Relaxed structures: PdIn with Cu on 1 of 10 Pd sites

The cell and atoms relaxed within their starting symmetry. The learned potential PET-MAD chose the sites of any additives.

The crystal (CuIn10Pd9), relaxed in r2SCAN:
{"group": "P-1", "cell": {"a": 7.294, "b": 7.296, "c": 7.302, "alpha": 66.34, "beta": 89.92, "gamma": 78.39}, "sites": [["Cu", "1f", 0.5, 0, 0.5], ["In", "2i", 0.0498, 0.749, 0.1003], ["In", "2i", 0.1511, 0.2487, 0.3011], ["In", "2i", 0.2507, 0.7512, 0.501], ["In", "2i", 0.3507, 0.2493, 0.6996], ["In", "2i", 0.4506, 0.751, 0.8977], ["Pd", "1g", 0, 0.5, 0.5], ["Pd", "2i", 0.1011, 0.0009, 0.7007], ["Pd", "2i", 0.2009, 0.4994, 0.9024], ["Pd", "2i", 0.2996, 0.9985, 0.1007], ["Pd", "2i", 0.3998, 0.4993, 0.3018]]}
